Relaxed surfaces of ZrTi2Sb (Cmcm)

Miller indices refer to the conventional cell with roughly a = 3.9 Å, b = 19.7 Å, c = 3.9 Å. A slab's termination, or an adsorbate's site, needn't be the most stable one. Unless it was free, the lattice is the bulk crystal's, which may come from another functional.

A (010) slab (4 Sb, 8 Ti and 4 Zr atoms), relaxed in PBEsol with the first 7 atoms held:
16
Lattice="3.9174 0 0 0 3.9193 0 0 0 32.9854" pbc="T T F"
Zr 1.959 2.939 12.513
Zr 0 0.98 14.595
Sb 1.959 2.939 15.456
Ti 1.959 0.98 17.53
Ti 0 2.939 17.539
Ti 0 0.98 19.599
Ti 1.959 2.939 19.608
Ti 0 0.98 7.575
Ti 1.959 2.939 7.602
Ti 1.959 0.98 9.552
Ti 0 2.939 9.552
Sb 0 0.98 11.652
Sb 1.959 0.98 21.696
Zr 0 2.939 22.591
Zr 1.959 0.98 24.602
Sb 0 2.939 25.577

A (010) slab (4 Sb, 8 Ti and 4 Zr atoms), relaxed in PBEsol:
16
Lattice="3.9174 0 0 0 3.9193 0 0 0 32.9774" pbc="T T F"
Zr 0 0.98 8.063
Sb 1.959 2.939 8.256
Ti 1.959 0.98 10.433
Ti 0 2.939 10.453
Ti 0 0.98 12.532
Ti 1.959 2.939 12.505
Sb 1.959 0.98 14.594
Zr 0 2.939 15.446
Zr 1.959 0.98 17.532
Sb 0 2.939 18.384
Ti 1.959 2.939 20.446
Ti 0 0.98 20.472
Ti 1.959 0.98 22.524
Ti 0 2.939 22.544
Sb 0 0.98 24.721
Zr 1.959 2.939 24.914

A (131) slab (8 Sb, 16 Ti and 8 Zr atoms), relaxed in PBEsol:
32
Lattice="5.5414 0 0 -1.3874 10.8569 0 0 0 24.1347" pbc="T T F"
Sb 3.461 4.879 7.324
Ti 2.09 2.455 8.129
Zr 0.691 5.434 8.077
Ti 4.829 2.47 8.15
Ti 2.114 10.85 8.544
Sb 0.7 8.317 8.552
Ti -0.73 10.808 8.601
Zr 3.471 7.474 8.729
Sb 0.699 3.684 10.257
Zr 3.468 4.473 10.305
Ti 2.089 1.22 10.566
Ti 4.861 1.216 10.612
Ti 2.075 9.626 10.94
Zr 0.695 6.514 11.026
Ti -0.679 9.618 11
Sb 3.465 7.156 11.53
Sb 3.461 2.64 12.605
Ti 2.063 0.178 13.135
Zr 0.69 3.282 13.108
Ti 4.851 0.171 13.195
Ti 2.065 8.58 13.523
Ti -0.704 8.576 13.569
Zr 3.458 5.323 13.829
Sb 0.686 6.112 13.878
Zr 3.455 2.322 15.405
Ti 0.727 9.845 15.534
Sb 0.685 1.479 15.583
Ti 3.425 9.803 15.59
Ti -0.705 7.342 16.006
Ti 2.098 7.327 15.984
Zr 0.694 4.362 16.058
Sb 3.465 4.917 16.811

A (111) slab (8 Sb, 16 Ti and 8 Zr atoms), relaxed in PBEsol:
32
Lattice="5.5414 0 0 1.3847 10.1251 0 0 0 24.8907" pbc="T T F"
Ti 2.08 9.553 7.618
Ti 4.96 9.457 7.726
Sb 0.699 3.392 7.899
Sb 3.437 7.078 8.248
Zr 3.47 4.168 8.378
Zr 6.208 6.308 8.606
Ti 2.092 1.134 9.147
Ti 4.889 1.154 9.211
Ti 2.051 8.97 10.215
Ti 4.796 8.943 10.258
Sb 3.459 2.986 10.914
Zr 0.69 3.854 10.865
Zr 3.452 5.939 11.102
Sb 6.225 6.736 11.394
Ti 2.072 0.717 11.91
Ti 4.847 0.728 11.942
Ti 2.082 8.639 12.949
Ti 4.857 8.65 12.981
Sb 0.704 2.631 13.497
Zr 3.476 3.428 13.789
Zr 6.239 5.513 14.026
Sb 3.469 6.381 13.976
Ti 2.133 0.424 14.632
Ti 4.878 0.397 14.675
Ti 2.04 8.213 15.679
Ti 4.837 8.233 15.744
Zr 0.721 3.059 16.285
Zr 3.459 5.199 16.512
Sb 3.492 2.289 16.643
Sb 6.23 5.975 16.992
Ti 3.354 10.035 17.165
Ti 6.234 9.939 17.273

A (101) slab (16 Sb, 32 Ti and 16 Zr atoms), relaxed in PBEsol:
64
Lattice="5.5414 0 0 0 20.0598 0 0 0 24.6975" pbc="T T F"
Sb 4.904 13.142 7.376
Sb 2.133 16.948 7.376
Ti 2.131 0.78 7.552
Ti 4.902 9.249 7.552
Ti 5.021 0.933 7.75
Ti 2.25 9.097 7.75
Zr 2.137 14.015 7.762
Zr 4.907 16.075 7.762
Sb 3.424 3.208 8.494
Sb 0.653 6.822 8.494
Ti 0.744 11.097 8.911
Ti 3.514 18.992 8.911
Zr 0.654 3.893 8.953
Zr 3.425 6.137 8.953
Ti 3.538 11.127 8.975
Ti 0.767 18.963 8.975
Ti 2.041 1.06 10.211
Ti 4.811 8.97 10.211
Ti 4.786 1.09 10.292
Ti 2.015 8.939 10.292
Zr 4.865 14.001 10.269
Zr 2.094 16.089 10.269
Sb 2.092 13.155 10.429
Sb 4.863 16.934 10.429
Zr 3.443 3.955 11.464
Zr 0.672 6.074 11.464
Sb 0.677 3.137 11.665
Sb 3.447 6.893 11.665
Ti 0.684 11.05 11.69
Ti 3.468 11.064 11.733
Ti 0.698 19.026 11.733
Ti 3.454 19.04 11.69
Ti 2.077 1.034 12.965
Ti 4.862 1.02 13.008
Ti 2.091 9.01 13.008
Ti 4.848 8.996 12.965
Sb 4.869 13.167 13.033
Sb 2.098 16.923 13.033
Zr 2.102 13.985 13.233
Zr 4.873 16.104 13.233
Sb 3.453 3.125 14.268
Sb 0.682 6.904 14.268
Zr 0.681 3.971 14.428
Zr 3.452 6.059 14.428
Ti 0.76 11.12 14.405
Ti 3.53 18.969 14.405
Ti 3.505 11.09 14.487
Ti 0.734 18.999 14.487
Ti 2.008 1.097 15.722
Ti 4.779 8.933 15.722
Zr 4.891 13.923 15.744
Zr 2.121 16.167 15.744
Ti 4.802 1.068 15.787
Ti 2.031 8.962 15.787
Sb 2.122 13.238 16.204
Sb 4.892 16.852 16.204
Zr 3.409 3.985 16.936
Zr 0.638 6.045 16.936
Ti 0.525 10.963 16.948
Ti 3.295 19.127 16.948
Ti 3.415 10.81 17.145
Ti 0.644 19.279 17.145
Sb 0.642 3.112 17.321
Sb 3.413 6.918 17.321
